Relaxed point defects in Cu2BeGeS4 (I-42m)

Each is one defect in a periodic cell, named by the atoms that it adds and removes. Nearby atoms may have rearranged, and its site needn't be the most stable one. Unless it was free, the lattice is the bulk crystal's, which may come from another functional.

One interstitial H atom (Be6Cu12Ge6HS24, charge +1), loosely relaxed in HSE06:
49
Lattice="2.536 -7.6079 -5.3316 2.536 7.6079 -5.3316 7.6079 -2.536 5.3316" pbc="T T T"
Cu 5.12 -2.551 -8.014
H 5.557 2.063 -6.914
S 6.422 -3.756 -6.596
S 3.778 -1.318 -6.632
S 8.821 -1.32 -6.631
S 6.52 1.207 -6.454
S 3.813 3.723 -6.54
Ge 5.106 -5.09 -5.366
Be 2.555 -2.52 -5.368
Be 7.648 -2.563 -5.343
Be 2.546 2.503 -5.306
Ge 5.028 -0.117 -5.238
S 6.419 -6.374 -4.086
S 8.883 -3.758 -4.101
S 3.853 -3.68 -4.131
S 6.448 -1.342 -4.056
S 11.45 -1.33 -4.134
S 3.803 1.307 -4.055
S 8.889 1.301 -4.069
S 6.425 3.751 -4.062
S 3.779 6.379 -4.099
Cu 2.155 -4.628 -3.09
Cu 5.082 -7.603 -2.723
Cu 7.656 -5.06 -2.697
Cu 10.15 -2.516 -2.674
Cu 2.568 -0.016 -2.667
Cu 7.658 -0.001 -2.664
Cu 5.125 -2.533 -2.615
Cu 5.111 2.537 -2.644
S 8.952 -6.288 -1.279
S 3.897 -1.205 -1.253
S 1.244 1.215 -1.279
S 6.329 1.208 -1.259
S 8.975 3.833 -1.277
S 6.344 -3.867 -1.249
S 8.959 -1.219 -1.247
Ge 7.614 -7.614 -0.066
Ge 2.608 -2.517 0.01
Ge 7.642 -2.53 0.009
Be 0.045 -0.009 -0.035
Be 5.118 0.007 0.01
Ge 7.656 2.52 -0.016
Be 5.197 -5.008 0.09
S 8.965 -3.854 1.244
S 6.325 -1.221 1.256
S 8.964 1.211 1.255
Cu 7.695 -5.109 2.676
Cu 5.126 -2.542 2.668
Cu 7.625 0.01 2.66

One interstitial H atom (Be6Cu12Ge6HS24, atomic moments summing to 0.7 μB), loosely relaxed in HSE06:
49
Lattice="2.536 -7.6079 -5.3316 2.536 7.6079 -5.3316 7.6079 -2.536 5.3316" pbc="T T T"
Cu 5.099 -2.552 -8.006
H 5.7 2.149 -6.939
S 3.659 -1.435 -6.657
S 6.409 -3.75 -6.591
S 8.799 -1.344 -6.629
S 6.701 1.335 -6.52
S 3.816 3.722 -6.527
Ge 5.1 -5.088 -5.365
Ge 10.117 -0.035 -5.388
Be 7.613 -2.566 -5.313
Ge 5.011 -0.09 -5.298
Be 2.545 2.514 -5.261
S 6.444 -6.377 -4.119
S 8.857 -3.76 -4.113
S 3.838 -3.7 -4.119
S 11.424 -1.353 -4.115
S 8.898 1.305 -4.057
S 6.44 3.754 -4.064
S 3.778 6.372 -4.085
S 6.477 -1.388 -4.042
S 3.713 1.377 -3.999
Cu 2.146 -4.658 -3.078
Cu 5.113 -7.607 -2.755
Cu 7.656 -5.069 -2.693
Cu 10.128 -2.548 -2.658
Cu 2.555 -0.018 -2.655
Cu 7.657 -0.02 -2.676
Cu 5.098 2.549 -2.651
Cu 5.131 -2.538 -2.623
S 8.916 -6.328 -1.267
S 3.896 -1.211 -1.261
S 1.222 1.208 -1.256
S 6.334 1.213 -1.286
S 8.972 3.836 -1.269
S 6.388 -3.834 -1.243
S 8.987 -1.191 -1.24
Be 10.129 -5.096 -0.042
Ge 2.612 -2.521 0.015
Ge 7.682 -2.509 0.003
Be 0.031 -0.014 -0.013
Be 5.132 0.01 -0.021
Ge 7.64 2.522 -0.01
Be 5.241 -4.983 0.065
S 6.331 -1.217 1.242
S 8.962 -3.862 1.253
S 8.946 1.215 1.251
Cu 7.699 -5.109 2.694
Cu 5.129 -2.534 2.667
Cu 7.619 0.006 2.665

One interstitial H atom (Be6Cu12Ge6HS24, charge -1), loosely relaxed in HSE06:
49
Lattice="2.536 -7.6079 -5.3316 2.536 7.6079 -5.3316 7.6079 -2.536 5.3316" pbc="T T T"
Cu 5.094 -2.539 -8.012
Cu 7.57 -0.025 -7.962
Cu 5.065 2.479 -8.039
S 6.33 -3.789 -6.565
S 8.698 -1.409 -6.578
S 6.435 1.38 -6.564
S 3.769 3.741 -6.625
S 3.887 -1.207 -6.543
Be 2.653 -2.436 -5.356
Be 2.569 2.534 -5.365
Ge 5.02 -5.108 -5.332
Be 12.618 -2.559 -5.282
Be 7.557 -2.549 -5.348
Ge 5.169 0.072 -5.285
Ge 5.056 5.045 -5.326
Be 7.63 2.519 -5.243
S 6.34 -6.417 -4.062
S 3.738 -3.762 -4.084
S 8.808 -3.729 -4.122
S 11.445 -1.392 -4.064
S 3.762 1.328 -4.064
S 6.369 3.752 -4.06
S 3.751 6.375 -4.093
S 6.384 -1.327 -4.035
S 8.757 1.291 -4.034
Cu 7.497 -5.025 -2.732
Cu 2.541 -0.018 -2.671
Cu 10.105 2.504 -2.686
Cu 5.049 -2.557 -2.643
Cu 10.136 -2.533 -2.647
Cu 7.599 -0.017 -2.612
Cu 5.048 2.55 -2.634
Cu 7.564 5.076 -2.63
H 10.157 -5.086 -2.455
S 9.362 -5.873 -1.677
S 8.914 3.84 -1.269
S 6.282 -3.872 -1.22
S 3.844 -1.23 -1.237
S 8.926 -1.238 -1.239
S 1.18 1.164 -1.244
S 6.25 1.199 -1.23
Ge 7.657 -7.547 -0.167
Ge 7.617 -2.557 0.011
Be 5.05 -0.012 0.032
Ge 7.589 2.537 -0.024
S 8.965 1.212 1.186
S 8.933 -3.882 1.25
S 6.273 -1.254 1.264
Cu 7.671 -0.112 2.598

One interstitial H atom (Be6Cu12Ge6HS24, charge -2, atomic moments summing to 0.7 μB), loosely relaxed in HSE06:
49
Lattice="2.536 -7.6079 -5.3316 2.536 7.6079 -5.3316 7.6079 -2.536 5.3316" pbc="T T T"
Cu 5.05 2.481 -8.051
Cu 5.108 -2.547 -8.019
Cu 7.562 -0.032 -7.964
S 6.314 -3.802 -6.553
S 8.66 -1.426 -6.559
S 3.905 -1.201 -6.556
S 6.426 1.38 -6.575
S 3.772 3.738 -6.613
Be 2.693 -2.454 -5.355
Be 2.563 2.523 -5.384
Ge 5.004 -5.125 -5.288
Be 7.529 -2.57 -5.337
Be 12.623 -2.553 -5.321
Ge 5.172 0.073 -5.287
Be 7.643 2.533 -5.282
Ge 5.071 5.053 -5.338
S 3.716 -3.743 -4.084
S 8.813 -3.737 -4.122
S 11.448 -1.391 -4.096
S 3.765 1.329 -4.066
S 8.75 1.294 -4.055
S 6.372 3.751 -4.071
S 3.747 6.376 -4.112
S 6.354 -6.438 -4.049
S 6.375 -1.327 -4.023
Cu 7.502 -5.032 -2.723
Cu 10.138 -2.517 -2.654
Cu 2.552 -0.031 -2.676
Cu 10.123 2.487 -2.709
Cu 5.044 -2.568 -2.636
Cu 7.615 -0.02 -2.61
Cu 5.043 2.563 -2.638
Cu 7.539 5.091 -2.624
H 10.189 -5.076 -2.455
S 9.385 -5.854 -1.68
S 1.183 1.155 -1.269
S 8.913 3.834 -1.298
S 6.27 -3.885 -1.235
S 3.858 -1.218 -1.229
S 8.946 -1.225 -1.237
S 6.25 1.208 -1.242
Ge 7.64 -7.545 -0.201
Ge 7.591 2.534 -0.037
Ge 7.612 -2.558 0.145
Be 5.024 0.023 0.053
S 8.966 1.212 1.179
S 9.071 -4.009 1.285
S 6.135 -1.111 1.328
Cu 7.661 -0.104 2.605

One interstitial H atom (Be6Cu12Ge6HS24, charge -3), loosely relaxed in HSE06:
49
Lattice="2.536 -7.6079 -5.3316 2.536 7.6079 -5.3316 7.6079 -2.536 5.3316" pbc="T T T"
Cu 5.097 -2.555 -8.024
S 8.793 -1.299 -6.662
S 3.795 3.755 -6.68
S 6.389 -3.763 -6.601
S 3.768 -1.325 -6.601
S 6.442 1.366 -6.574
Ge 5.076 -5.094 -5.363
Be 7.609 -2.422 -5.429
Ge 5.109 0.014 -5.385
Be 2.646 2.524 -5.41
Ge 5.06 5.046 -5.276
Ge 10.16 -0.008 -5.071
S 6.408 -6.341 -4.062
S 3.788 -3.735 -4.116
S 8.692 -3.507 -4.113
S 6.394 -1.282 -4.126
S 3.793 1.302 -4.138
S 6.421 3.74 -4.05
S 3.748 6.416 -4.068
S 8.614 1.583 -3.971
H 9.219 -6.007 -3.857
S 11.757 -1.571 -3.939
Cu 5.072 -7.563 -2.687
Cu 2.61 -5.068 -2.708
Cu 7.644 -4.947 -2.653
Cu 5.065 -2.479 -2.686
Cu 10.144 -2.521 -2.691
Cu 2.585 -0.01 -2.699
Cu 7.615 0.029 -2.694
Cu 5.063 2.534 -2.671
Cu 10.065 2.614 -2.595
Cu 7.657 5.022 -2.579
S 8.982 -6.223 -1.284
S 8.937 -1.199 -1.289
S 1.233 1.161 -1.251
S 6.218 1.155 -1.268
S 6.277 -3.797 -1.247
S 3.854 -1.217 -1.231
S 8.817 3.756 -1.073
Be 10.14 -5.074 -0.055
Be 5.037 -4.997 0.041
Ge 7.621 -2.501 -0.002
Be 5.063 -0.009 0.009
Be 10.128 4.941 0.026
Ge 7.399 2.341 0.284
S 8.916 -3.847 1.249
S 9.16 1.07 1.221
S 6.319 -1.226 1.299
Cu 7.705 0.02 2.699
